Relaxed structures from a DFT study of these cases:
- a 2-atom Rh cluster on Ag(111)
- a single Rh adatom on Ag(111)
- a 3-atom Rh cluster on Ag(111)
- a 4-atom Rh cluster on Ag(111)
- a 5-atom Rh cluster on Ag(111)
- a 6-atom Rh cluster on Ag(111)

They can include metastable forms and reference structures, such as a clean host or a free molecule. Learned potentials proposed many of the starting structures, and made any amorphous part.

A slab (Ag64Rh, net moment 1.3 μB), relaxed in r2SCAN+rVV10 with the first 32 atoms held:
65
Lattice="11.5315 0 0 5.7657 9.9866 0 0 0 25.6" pbc="T T F"
Ag 1.441 0.832 2
Ag 4.324 0.832 2
Ag 7.207 0.832 2
Ag 10.09 0.832 2
Ag 2.883 3.329 2
Ag 5.766 3.329 2
Ag 8.649 3.329 2
Ag 11.532 3.329 2
Ag 4.324 5.826 2
Ag 7.207 5.826 2
Ag 10.09 5.826 2
Ag 12.973 5.826 2
Ag 5.766 8.322 2
Ag 8.649 8.322 2
Ag 11.532 8.322 2
Ag 14.414 8.322 2
Ag 2.883 1.664 4.354
Ag 5.766 1.664 4.354
Ag 8.649 1.664 4.354
Ag 11.532 1.664 4.354
Ag 4.324 4.161 4.354
Ag 7.207 4.161 4.354
Ag 10.09 4.161 4.354
Ag 12.973 4.161 4.354
Ag 5.766 6.658 4.354
Ag 8.649 6.658 4.354
Ag 11.532 6.658 4.354
Ag 14.414 6.658 4.354
Ag 7.207 9.154 4.354
Ag 10.09 9.154 4.354
Ag 12.973 9.154 4.354
Ag 15.856 9.154 4.354
Ag 8.645 0.002 6.671
Ag 1.443 2.499 6.691
Ag 4.315 2.499 6.69
Ag 7.203 2.494 6.671
Ag 10.087 2.494 6.671
Ag 5.765 4.99 6.671
Ag 8.645 4.993 6.67
Ag 11.524 4.99 6.67
Ag 14.411 4.992 6.67
Ag 7.198 7.491 6.69
Ag 10.092 7.491 6.69
Ag 12.969 7.489 6.671
Ag 15.852 7.489 6.672
Ag 5.762 9.979 6.69
Ag 8.645 9.985 6.678
Ag 11.528 9.978 6.69
Ag 1.442 0.832 9.025
Ag 4.316 0.831 9.025
Ag 7.195 0.846 9.018
Ag 10.093 0.845 9.017
Ag 5.773 3.313 9.017
Ag 8.644 3.327 9.015
Ag 11.515 3.314 9.016
Ag 4.377 5.789 8.989
Ag 7.219 5.823 9.016
Ag 10.069 5.822 9.016
Ag 12.911 5.79 8.985
Ag 8.645 8.325 9.023
Ag 14.409 8.39 8.991
Ag 2.879 3.351 9.056
Ag 5.746 8.313 9.054
Ag 11.544 8.312 9.056
Rh 14.408 6.648 10.977

A slab (Ag64Rh, net moment 1.4 μB), relaxed in r2SCAN+rVV10 with the first 32 atoms held:
65
Lattice="11.5315 0 0 5.7657 9.9866 0 0 0 25.6" pbc="T T F"
Ag 1.441 0.832 2
Ag 4.324 0.832 2
Ag 7.207 0.832 2
Ag 10.09 0.832 2
Ag 2.883 3.329 2
Ag 5.766 3.329 2
Ag 8.649 3.329 2
Ag 11.532 3.329 2
Ag 4.324 5.826 2
Ag 7.207 5.826 2
Ag 10.09 5.826 2
Ag 12.973 5.826 2
Ag 5.766 8.322 2
Ag 8.649 8.322 2
Ag 11.532 8.322 2
Ag 14.414 8.322 2
Ag 2.883 1.664 4.354
Ag 5.766 1.664 4.354
Ag 8.649 1.664 4.354
Ag 11.532 1.664 4.354
Ag 4.324 4.161 4.354
Ag 7.207 4.161 4.354
Ag 10.09 4.161 4.354
Ag 12.973 4.161 4.354
Ag 5.766 6.658 4.354
Ag 8.649 6.658 4.354
Ag 11.532 6.658 4.354
Ag 14.414 6.658 4.354
Ag 7.207 9.154 4.354
Ag 10.09 9.154 4.354
Ag 12.973 9.154 4.354
Ag 15.856 9.154 4.354
Ag 2.881 0.001 6.675
Ag 5.761 0.001 6.675
Ag 1.442 2.498 6.674
Ag 4.321 2.488 6.689
Ag 7.201 2.498 6.675
Ag 10.087 2.498 6.681
Ag 5.768 4.996 6.688
Ag 8.643 4.993 6.676
Ag 11.531 4.992 6.676
Ag 14.406 4.996 6.688
Ag 4.321 7.485 6.674
Ag 7.204 7.487 6.676
Ag 10.087 7.488 6.674
Ag 12.97 7.487 6.677
Ag 5.764 9.985 6.681
Ag 14.41 9.985 6.681
Ag 1.429 0.847 9.015
Ag 7.213 0.846 9.015
Ag 10.086 0.833 9.024
Ag 2.882 3.328 9.022
Ag 5.759 3.328 9.021
Ag 8.637 3.317 9.016
Ag 11.536 3.317 9.016
Ag 4.321 5.823 9.021
Ag 10.087 5.761 8.998
Ag 5.747 8.322 9.015
Ag 14.425 8.322 9.015
Ag 8.591 8.358 8.995
Ag 11.581 8.356 8.997
Ag 4.321 0.814 9.057
Ag 7.218 5.833 9.055
Ag 12.956 5.832 9.055
Rh 10.083 7.5 10.993

A slab (Ag64Rh, net moment 0.7 μB), relaxed in RPBE with the first 32 atoms held:
65
Lattice="11.9102 0 0 5.9551 10.3145 0 0 0 26.4407" pbc="T T F"
Ag 1.488 0.859 2.066
Ag 4.466 0.859 2.066
Ag 7.444 0.859 2.066
Ag 10.421 0.859 2.066
Ag 2.978 3.438 2.066
Ag 5.955 3.438 2.066
Ag 8.933 3.438 2.066
Ag 11.911 3.438 2.066
Ag 4.466 6.017 2.066
Ag 7.444 6.017 2.066
Ag 10.421 6.017 2.066
Ag 13.399 6.017 2.066
Ag 5.955 8.595 2.066
Ag 8.933 8.595 2.066
Ag 11.911 8.595 2.066
Ag 14.887 8.595 2.066
Ag 2.978 1.719 4.497
Ag 5.955 1.719 4.497
Ag 8.933 1.719 4.497
Ag 11.911 1.719 4.497
Ag 4.466 4.298 4.497
Ag 7.444 4.298 4.497
Ag 10.421 4.298 4.497
Ag 13.399 4.298 4.497
Ag 5.955 6.877 4.497
Ag 8.933 6.877 4.497
Ag 11.911 6.877 4.497
Ag 14.887 6.877 4.497
Ag 7.444 9.455 4.497
Ag 10.421 9.455 4.497
Ag 13.399 9.455 4.497
Ag 16.377 9.455 4.497
Ag 2.977 0 6.888
Ag 8.932 0.002 6.884
Ag 1.496 2.583 6.903
Ag 4.458 2.583 6.903
Ag 7.442 2.577 6.88
Ag 10.422 2.577 6.88
Ag 2.977 5.158 6.886
Ag 5.957 5.156 6.883
Ag 8.932 5.159 6.879
Ag 11.907 5.156 6.883
Ag 4.465 7.735 6.886
Ag 7.435 7.739 6.902
Ag 10.429 7.739 6.903
Ag 13.399 7.735 6.886
Ag 5.954 10.305 6.902
Ag 11.91 10.305 6.902
Ag 1.492 0.858 9.31
Ag 4.462 0.858 9.31
Ag 7.435 0.878 9.299
Ag 10.428 0.878 9.299
Ag 5.967 3.422 9.299
Ag 8.932 3.438 9.301
Ag 11.896 3.422 9.299
Ag 4.534 5.977 9.286
Ag 7.463 6.014 9.299
Ag 10.4 6.014 9.299
Ag 13.329 5.977 9.285
Ag 8.932 8.6 9.31
Ag 14.887 8.673 9.289
Ag 2.977 3.465 9.352
Ag 5.932 8.583 9.35
Ag 11.932 8.582 9.352
Rh 14.885 6.873 11.238

A slab (Ag64Rh, net moment 0.6 μB), relaxed in PBEsol with the first 32 atoms held:
65
Lattice="11.467 0 0 5.7335 9.9307 0 0 0 25.4569" pbc="T T F"
Ag 1.433 0.827 1.989
Ag 4.3 0.827 1.989
Ag 7.167 0.827 1.989
Ag 10.034 0.827 1.989
Ag 2.867 3.31 1.989
Ag 5.734 3.31 1.989
Ag 8.601 3.31 1.989
Ag 11.467 3.31 1.989
Ag 4.3 5.793 1.989
Ag 7.167 5.793 1.989
Ag 10.034 5.793 1.989
Ag 12.901 5.793 1.989
Ag 5.734 8.275 1.989
Ag 8.601 8.275 1.989
Ag 11.467 8.275 1.989
Ag 14.333 8.275 1.989
Ag 2.867 1.655 4.33
Ag 5.734 1.655 4.33
Ag 8.601 1.655 4.33
Ag 11.467 1.655 4.33
Ag 4.3 4.138 4.33
Ag 7.167 4.138 4.33
Ag 10.034 4.138 4.33
Ag 12.901 4.138 4.33
Ag 5.734 6.621 4.33
Ag 8.601 6.621 4.33
Ag 11.467 6.621 4.33
Ag 14.333 6.621 4.33
Ag 7.167 9.103 4.33
Ag 10.034 9.103 4.33
Ag 12.9 9.103 4.33
Ag 15.767 9.103 4.33
Ag 2.865 -0.001 6.639
Ag 8.599 0.005 6.63
Ag 7.164 2.481 6.631
Ag 10.034 2.481 6.631
Ag 2.866 4.965 6.635
Ag 5.737 4.962 6.63
Ag 8.599 4.967 6.631
Ag 11.46 4.962 6.629
Ag 12.899 7.448 6.636
Ag 15.765 7.447 6.636
Ag 1.439 2.486 6.652
Ag 4.292 2.486 6.652
Ag 7.159 7.451 6.652
Ag 10.039 7.451 6.652
Ag 5.732 9.923 6.652
Ag 11.466 9.922 6.652
Ag 4.363 5.755 8.934
Ag 12.834 5.755 8.933
Ag 14.332 8.349 8.937
Ag 1.435 0.826 8.964
Ag 4.295 0.826 8.965
Ag 7.158 0.843 8.957
Ag 10.039 0.843 8.957
Ag 2.865 3.335 9.003
Ag 5.743 3.295 8.957
Ag 8.598 3.309 8.953
Ag 11.454 3.295 8.957
Ag 7.183 5.79 8.956
Ag 10.014 5.79 8.956
Ag 5.713 8.264 9.001
Ag 8.599 8.279 8.964
Ag 11.485 8.264 9.002
Rh 14.33 6.616 10.843

A slab (Ag64Rh2, net moment 2.7 μB), relaxed in r2SCAN+rVV10 with the first 32 atoms held:
66
Lattice="11.5315 0 0 5.7657 9.9866 0 0 0 25.6" pbc="T T F"
Ag 1.441 0.832 2
Ag 4.324 0.832 2
Ag 7.207 0.832 2
Ag 10.09 0.832 2
Ag 2.883 3.329 2
Ag 5.766 3.329 2
Ag 8.649 3.329 2
Ag 11.532 3.329 2
Ag 4.324 5.826 2
Ag 7.207 5.826 2
Ag 10.09 5.826 2
Ag 12.973 5.826 2
Ag 5.766 8.322 2
Ag 8.649 8.322 2
Ag 11.532 8.322 2
Ag 14.414 8.322 2
Ag 2.883 1.664 4.354
Ag 5.766 1.664 4.354
Ag 8.649 1.664 4.354
Ag 11.532 1.664 4.354
Ag 4.324 4.161 4.354
Ag 7.207 4.161 4.354
Ag 10.09 4.161 4.354
Ag 12.973 4.161 4.354
Ag 5.766 6.658 4.354
Ag 8.649 6.658 4.354
Ag 11.532 6.658 4.354
Ag 14.414 6.658 4.354
Ag 7.207 9.154 4.354
Ag 10.09 9.154 4.354
Ag 12.973 9.154 4.354
Ag 15.856 9.154 4.354
Ag 8.63 9.973 6.643
Ag 11.548 9.972 6.644
Ag 8.642 0.011 6.688
Ag 11.533 0.011 6.685
Ag 1.451 2.494 6.691
Ag 4.323 2.5 6.662
Ag 7.197 2.493 6.69
Ag 10.089 2.503 6.689
Ag 2.885 4.985 6.687
Ag 5.762 4.99 6.681
Ag 8.645 4.988 6.682
Ag 11.532 4.988 6.682
Ag 7.202 7.488 6.677
Ag 10.088 7.493 6.693
Ag 12.976 7.485 6.676
Ag 15.853 7.499 6.666
Ag 4.323 0.721 8.863
Ag 1.438 0.82 9.049
Ag 10.087 0.838 9.021
Ag 8.641 3.323 9.036
Ag 11.54 3.322 9.037
Ag 2.888 3.389 9.045
Ag 5.764 3.4 9.028
Ag 7.213 5.842 9.016
Ag 10.09 5.815 9.021
Ag 12.968 5.837 9.018
Ag 4.323 5.869 9.01
Ag 5.76 8.334 9.015
Ag 8.632 8.302 9.038
Ag 11.546 8.299 9.034
Ag 14.415 8.333 9.015
Ag 7.201 0.825 9.06
Rh 3.139 1.661 11.065
Rh 5.478 1.7 11.06

A slab (Ag64Rh2, net moment 2.7 μB), relaxed in r2SCAN+rVV10 with the first 32 atoms held:
66
Lattice="11.5315 0 0 5.7657 9.9866 0 0 0 25.6" pbc="T T F"
Ag 1.441 0.832 2
Ag 4.324 0.832 2
Ag 7.207 0.832 2
Ag 10.09 0.832 2
Ag 2.883 3.329 2
Ag 5.766 3.329 2
Ag 8.649 3.329 2
Ag 11.532 3.329 2
Ag 4.324 5.826 2
Ag 7.207 5.826 2
Ag 10.09 5.826 2
Ag 12.973 5.826 2
Ag 5.766 8.322 2
Ag 8.649 8.322 2
Ag 11.532 8.322 2
Ag 14.414 8.322 2
Ag 2.883 1.664 4.354
Ag 5.766 1.664 4.354
Ag 8.649 1.664 4.354
Ag 11.532 1.664 4.354
Ag 4.324 4.161 4.354
Ag 7.207 4.161 4.354
Ag 10.09 4.161 4.354
Ag 12.973 4.161 4.354
Ag 5.766 6.658 4.354
Ag 8.649 6.658 4.354
Ag 11.532 6.658 4.354
Ag 14.414 6.658 4.354
Ag 7.207 9.154 4.354
Ag 10.09 9.154 4.354
Ag 12.973 9.154 4.354
Ag 15.856 9.154 4.354
Ag 5.804 4.979 6.619
Ag 14.359 4.961 6.607
Ag 15.857 7.515 6.645
Ag 2.886 0.005 6.683
Ag 5.765 0.005 6.683
Ag 8.638 0.018 6.666
Ag 1.438 2.469 6.688
Ag 4.34 2.521 6.719
Ag 7.202 2.513 6.7
Ag 10.096 2.49 6.678
Ag 8.676 4.999 6.664
Ag 11.544 4.997 6.702
Ag 7.183 7.505 6.702
Ag 10.084 7.496 6.687
Ag 12.972 7.479 6.692
Ag 5.759 9.948 6.729
Ag 4.271 5.715 8.724
Ag 1.417 0.785 9.037
Ag 4.32 0.847 9.026
Ag 10.1 0.833 9.027
Ag 7.186 0.883 9.017
Ag 2.854 3.296 9.047
Ag 8.675 3.334 9.025
Ag 11.545 3.329 9.022
Ag 7.304 5.828 8.969
Ag 10.142 5.836 9.02
Ag 8.636 8.332 9.025
Ag 11.526 8.343 9.029
Ag 14.384 8.416 8.975
Ag 13.013 5.857 9.144
Ag 5.782 3.389 9.162
Ag 5.687 8.186 9.29
Rh 5.59 5.713 11.012
Rh 15.052 6.82 11.001

A slab (Ag64Rh2, net moment 2.6 μB), relaxed in RPBE with the first 32 atoms held:
66
Lattice="11.9102 0 0 5.9551 10.3145 0 0 0 26.4407" pbc="T T F"
Ag 1.488 0.859 2.066
Ag 4.466 0.859 2.066
Ag 7.444 0.859 2.066
Ag 10.421 0.859 2.066
Ag 2.978 3.438 2.066
Ag 5.955 3.438 2.066
Ag 8.933 3.438 2.066
Ag 11.911 3.438 2.066
Ag 4.466 6.017 2.066
Ag 7.444 6.017 2.066
Ag 10.421 6.017 2.066
Ag 13.399 6.017 2.066
Ag 5.955 8.595 2.066
Ag 8.933 8.595 2.066
Ag 11.911 8.595 2.066
Ag 14.887 8.595 2.066
Ag 2.978 1.719 4.497
Ag 5.955 1.719 4.497
Ag 8.933 1.719 4.497
Ag 11.911 1.719 4.497
Ag 4.466 4.298 4.497
Ag 7.444 4.298 4.497
Ag 10.421 4.298 4.497
Ag 13.399 4.298 4.497
Ag 5.955 6.877 4.497
Ag 8.933 6.877 4.497
Ag 11.911 6.877 4.497
Ag 14.887 6.877 4.497
Ag 7.444 9.455 4.497
Ag 10.421 9.455 4.497
Ag 13.399 9.455 4.497
Ag 16.377 9.455 4.497
Ag 8.923 0.015 6.902
Ag 11.917 0.015 6.9
Ag 1.501 2.576 6.904
Ag 4.466 2.582 6.874
Ag 7.432 2.575 6.903
Ag 10.422 2.585 6.899
Ag 2.981 5.145 6.901
Ag 5.952 5.149 6.896
Ag 8.929 5.152 6.891
Ag 11.913 5.152 6.891
Ag 7.439 7.734 6.885
Ag 10.421 7.74 6.902
Ag 13.403 7.732 6.884
Ag 16.375 7.747 6.875
Ag 8.917 10.303 6.858
Ag 11.925 10.303 6.859
Ag 4.465 0.744 9.155
Ag 10.419 0.866 9.305
Ag 8.926 3.433 9.319
Ag 11.919 3.432 9.32
Ag 2.983 3.498 9.345
Ag 5.955 3.507 9.33
Ag 7.449 6.034 9.298
Ag 10.422 6.006 9.304
Ag 13.395 6.029 9.299
Ag 4.466 6.064 9.289
Ag 5.95 8.609 9.298
Ag 8.914 8.572 9.318
Ag 11.928 8.569 9.315
Ag 14.889 8.609 9.298
Ag 1.497 0.851 9.356
Ag 7.428 0.855 9.365
Rh 3.265 1.725 11.4
Rh 5.641 1.758 11.395

A slab (Ag64Rh2, net moment 2.6 μB), relaxed in PBEsol with the first 32 atoms held:
66
Lattice="11.467 0 0 5.7335 9.9307 0 0 0 25.4569" pbc="T T F"
Ag 1.433 0.827 1.989
Ag 4.3 0.827 1.989
Ag 7.167 0.827 1.989
Ag 10.034 0.827 1.989
Ag 2.867 3.31 1.989
Ag 5.734 3.31 1.989
Ag 8.601 3.31 1.989
Ag 11.467 3.31 1.989
Ag 4.3 5.793 1.989
Ag 7.167 5.793 1.989
Ag 10.034 5.793 1.989
Ag 12.901 5.793 1.989
Ag 5.734 8.275 1.989
Ag 8.601 8.275 1.989
Ag 11.467 8.275 1.989
Ag 14.333 8.275 1.989
Ag 2.867 1.655 4.33
Ag 5.734 1.655 4.33
Ag 8.601 1.655 4.33
Ag 11.467 1.655 4.33
Ag 4.3 4.138 4.33
Ag 7.167 4.138 4.33
Ag 10.034 4.138 4.33
Ag 12.901 4.138 4.33
Ag 5.734 6.621 4.33
Ag 8.601 6.621 4.33
Ag 11.467 6.621 4.33
Ag 14.333 6.621 4.33
Ag 7.167 9.103 4.33
Ag 10.034 9.103 4.33
Ag 12.9 9.103 4.33
Ag 15.767 9.103 4.33
Ag 8.595 0.012 6.649
Ag 11.469 0.012 6.646
Ag 4.3 2.488 6.625
Ag 2.869 4.958 6.647
Ag 5.731 4.962 6.643
Ag 8.598 4.961 6.644
Ag 11.469 4.961 6.644
Ag 7.163 7.446 6.638
Ag 12.904 7.444 6.638
Ag 15.766 7.458 6.628
Ag 8.582 9.917 6.606
Ag 11.486 9.918 6.607
Ag 1.444 2.48 6.654
Ag 7.158 2.479 6.653
Ag 10.034 2.49 6.651
Ag 10.033 7.452 6.655
Ag 4.3 0.719 8.809
Ag 4.3 5.836 8.95
Ag 1.431 0.817 8.999
Ag 7.162 0.821 9.008
Ag 10.031 0.834 8.963
Ag 8.593 3.306 8.979
Ag 11.477 3.305 8.979
Ag 2.873 3.37 8.992
Ag 5.733 3.379 8.978
Ag 7.172 5.809 8.958
Ag 10.034 5.784 8.962
Ag 12.897 5.805 8.959
Ag 5.729 8.287 8.955
Ag 8.583 8.258 8.979
Ag 11.484 8.255 8.976
Ag 14.336 8.288 8.956
Rh 3.119 1.642 10.983
Rh 5.456 1.676 10.978

A slab (Ag64Rh3, net moment 3.3 μB), relaxed in r2SCAN+rVV10 with the first 32 atoms held:
67
Lattice="11.5315 0 0 5.7657 9.9866 0 0 0 25.6" pbc="T T F"
Ag 1.441 0.832 2
Ag 4.324 0.832 2
Ag 7.207 0.832 2
Ag 10.09 0.832 2
Ag 2.883 3.329 2
Ag 5.766 3.329 2
Ag 8.649 3.329 2
Ag 11.532 3.329 2
Ag 4.324 5.826 2
Ag 7.207 5.826 2
Ag 10.09 5.826 2
Ag 12.973 5.826 2
Ag 5.766 8.322 2
Ag 8.649 8.322 2
Ag 11.532 8.322 2
Ag 14.414 8.322 2
Ag 2.883 1.664 4.354
Ag 5.766 1.664 4.354
Ag 8.649 1.664 4.354
Ag 11.532 1.664 4.354
Ag 4.324 4.161 4.354
Ag 7.207 4.161 4.354
Ag 10.09 4.161 4.354
Ag 12.973 4.161 4.354
Ag 5.766 6.658 4.354
Ag 8.649 6.658 4.354
Ag 11.532 6.658 4.354
Ag 14.414 6.658 4.354
Ag 7.207 9.154 4.354
Ag 10.09 9.154 4.354
Ag 12.973 9.154 4.354
Ag 15.856 9.154 4.354
Ag 4.329 2.539 6.625
Ag 8.606 9.969 6.625
Ag 11.565 9.958 6.625
Ag 8.611 -0.001 6.722
Ag 11.486 0.003 6.652
Ag 1.468 2.515 6.703
Ag 7.209 2.461 6.703
Ag 10.095 2.497 6.689
Ag 2.899 4.961 6.721
Ag 5.79 5.028 6.652
Ag 8.645 4.987 6.689
Ag 11.526 4.997 6.688
Ag 12.99 7.449 6.652
Ag 4.323 7.489 6.683
Ag 7.224 7.52 6.721
Ag 10.057 7.504 6.703
Ag 4.323 0.83 8.715
Ag 1.304 0.819 8.937
Ag 5.821 3.45 8.936
Ag 11.607 8.21 8.937
Ag 10.002 0.832 9.024
Ag 8.643 3.328 9.031
Ag 11.531 3.324 9.031
Ag 13.013 5.749 9.024
Ag 4.331 5.828 9.029
Ag 10.091 5.827 9.031
Ag 7.249 5.898 9.024
Ag 5.756 8.326 9.029
Ag 14.412 8.311 9.03
Ag 7.098 0.83 9.3
Ag 2.936 3.234 9.298
Ag 8.699 8.415 9.3
Rh 2.891 0.849 11.031
Rh 5.053 2.062 11.032
Rh 10.789 9.569 11.032

A slab (Ag64Rh3, net moment 3.8 μB), relaxed in r2SCAN+rVV10 with the first 32 atoms held:
67
Lattice="11.5315 0 0 5.7657 9.9866 0 0 0 25.6" pbc="T T F"
Ag 1.441 0.832 2
Ag 4.324 0.832 2
Ag 7.207 0.832 2
Ag 10.09 0.832 2
Ag 2.883 3.329 2
Ag 5.766 3.329 2
Ag 8.649 3.329 2
Ag 11.532 3.329 2
Ag 4.324 5.826 2
Ag 7.207 5.826 2
Ag 10.09 5.826 2
Ag 12.973 5.826 2
Ag 5.766 8.322 2
Ag 8.649 8.322 2
Ag 11.532 8.322 2
Ag 14.414 8.322 2
Ag 2.883 1.664 4.354
Ag 5.766 1.664 4.354
Ag 8.649 1.664 4.354
Ag 11.532 1.664 4.354
Ag 4.324 4.161 4.354
Ag 7.207 4.161 4.354
Ag 10.09 4.161 4.354
Ag 12.973 4.161 4.354
Ag 5.766 6.658 4.354
Ag 8.649 6.658 4.354
Ag 11.532 6.658 4.354
Ag 14.414 6.658 4.354
Ag 7.207 9.154 4.354
Ag 10.09 9.154 4.354
Ag 12.973 9.154 4.354
Ag 15.856 9.154 4.354
Ag 2.884 4.993 6.648
Ag 0 0 6.683
Ag 2.883 0.005 6.69
Ag 5.766 0 6.683
Ag 8.649 0.001 6.686
Ag 4.337 2.495 6.668
Ag 7.206 2.498 6.687
Ag 10.09 2.497 6.686
Ag 12.961 2.495 6.667
Ag 5.774 4.984 6.668
Ag 8.65 4.994 6.683
Ag 11.524 4.984 6.666
Ag 7.203 7.487 6.69
Ag 10.096 7.487 6.691
Ag 12.978 7.502 6.667
Ag 15.852 7.502 6.667
Ag 2.882 3.236 8.929
Ag 4.405 5.875 8.93
Ag 12.895 5.871 8.925
Ag 1.428 0.82 9.037
Ag 4.34 0.82 9.038
Ag 7.212 0.837 9.026
Ag 10.086 0.836 9.025
Ag 8.647 3.324 9.025
Ag 7.227 5.819 9.038
Ag 10.075 5.818 9.041
Ag 5.771 8.342 9.037
Ag 8.652 8.321 9.021
Ag 11.532 8.341 9.041
Ag 5.783 3.32 9.071
Ag 11.511 3.318 9.068
Ag 14.415 8.347 9.069
Rh 4.127 4.276 11.086
Rh 13.162 4.276 11.082
Rh 14.41 6.439 11.082

A slab (Ag64Rh3, net moment 4.5 μB), relaxed in r2SCAN+rVV10 with the first 32 atoms held:
67
Lattice="11.5315 0 0 5.7657 9.9866 0 0 0 25.6" pbc="T T F"
Ag 1.441 0.832 2
Ag 4.324 0.832 2
Ag 7.207 0.832 2
Ag 10.09 0.832 2
Ag 2.883 3.329 2
Ag 5.766 3.329 2
Ag 8.649 3.329 2
Ag 11.532 3.329 2
Ag 4.324 5.826 2
Ag 7.207 5.826 2
Ag 10.09 5.826 2
Ag 12.973 5.826 2
Ag 5.766 8.322 2
Ag 8.649 8.322 2
Ag 11.532 8.322 2
Ag 14.414 8.322 2
Ag 2.883 1.664 4.354
Ag 5.766 1.664 4.354
Ag 8.649 1.664 4.354
Ag 11.532 1.664 4.354
Ag 4.324 4.161 4.354
Ag 7.207 4.161 4.354
Ag 10.09 4.161 4.354
Ag 12.973 4.161 4.354
Ag 5.766 6.658 4.354
Ag 8.649 6.658 4.354
Ag 11.532 6.658 4.354
Ag 14.414 6.658 4.354
Ag 7.207 9.154 4.354
Ag 10.09 9.154 4.354
Ag 12.973 9.154 4.354
Ag 15.856 9.154 4.354
Ag 5.762 0.004 6.673
Ag 8.646 0.01 6.67
Ag 4.325 2.501 6.678
Ag 7.206 2.494 6.685
Ag 10.091 2.502 6.676
Ag 12.97 2.499 6.68
Ag 5.769 4.992 6.681
Ag 8.655 4.99 6.69
Ag 11.529 4.993 6.677
Ag 14.416 4.999 6.681
Ag 4.346 7.479 6.65
Ag 7.21 7.489 6.682
Ag 10.091 7.494 6.683
Ag 12.964 7.489 6.67
Ag 5.764 9.984 6.681
Ag 8.647 9.985 6.678
Ag 14.492 8.278 8.895
Ag 1.445 0.839 9.02
Ag 4.295 0.851 9.014
Ag 7.153 0.853 9.032
Ag 10.128 0.866 9.019
Ag 2.88 3.326 9.02
Ag 5.76 3.34 9.021
Ag 8.648 3.319 9.043
Ag 11.529 3.333 9.021
Ag 4.33 5.809 9.042
Ag 7.213 5.824 9.019
Ag 10.098 5.833 9.043
Ag 12.965 5.783 9.024
Ag 5.782 8.329 9.045
Ag 8.635 8.324 9.021
Ag 11.483 8.36 9.025
Rh 13.056 7.611 11.054
Rh 14.373 9.858 11.053
Rh 13.802 8.684 13.045

A slab (Ag64Rh3, net moment 2.1 μB), relaxed in RPBE with the first 32 atoms held:
67
Lattice="11.9102 0 0 5.9551 10.3145 0 0 0 26.4407" pbc="T T F"
Ag 1.488 0.859 2.066
Ag 4.466 0.859 2.066
Ag 7.444 0.859 2.066
Ag 10.421 0.859 2.066
Ag 2.978 3.438 2.066
Ag 5.955 3.438 2.066
Ag 8.933 3.438 2.066
Ag 11.911 3.438 2.066
Ag 4.466 6.017 2.066
Ag 7.444 6.017 2.066
Ag 10.421 6.017 2.066
Ag 13.399 6.017 2.066
Ag 5.955 8.595 2.066
Ag 8.933 8.595 2.066
Ag 11.911 8.595 2.066
Ag 14.887 8.595 2.066
Ag 2.978 1.719 4.497
Ag 5.955 1.719 4.497
Ag 8.933 1.719 4.497
Ag 11.911 1.719 4.497
Ag 4.466 4.298 4.497
Ag 7.444 4.298 4.497
Ag 10.421 4.298 4.497
Ag 13.399 4.298 4.497
Ag 5.955 6.877 4.497
Ag 8.933 6.877 4.497
Ag 11.911 6.877 4.497
Ag 14.887 6.877 4.497
Ag 7.444 9.455 4.497
Ag 10.421 9.455 4.497
Ag 13.399 9.455 4.497
Ag 16.377 9.455 4.497
Ag 4.473 2.619 6.837
Ag 8.894 10.3 6.838
Ag 11.942 10.288 6.838
Ag 8.893 0.001 6.932
Ag 11.872 0.007 6.873
Ag 7.443 2.543 6.921
Ag 1.52 2.595 6.921
Ag 10.427 2.579 6.9
Ag 2.996 5.122 6.932
Ag 5.981 5.187 6.873
Ag 8.931 5.152 6.9
Ag 11.907 5.161 6.899
Ag 4.466 7.736 6.893
Ag 13.412 7.699 6.873
Ag 7.465 7.769 6.932
Ag 10.392 7.755 6.921
Ag 4.466 0.859 8.998
Ag 1.363 0.846 9.242
Ag 6.007 3.554 9.242
Ag 11.985 8.493 9.242
Ag 10.333 0.861 9.307
Ag 8.927 3.438 9.315
Ag 11.913 3.433 9.315
Ag 13.442 5.939 9.307
Ag 4.474 6.019 9.314
Ag 10.424 6.022 9.315
Ag 7.489 6.093 9.307
Ag 5.95 8.601 9.314
Ag 14.886 8.588 9.314
Ag 7.314 0.861 9.642
Ag 3.041 3.325 9.642
Ag 8.999 8.707 9.642
Rh 3.023 0.87 11.37
Rh 5.197 2.105 11.37
Rh 11.134 9.919 11.37
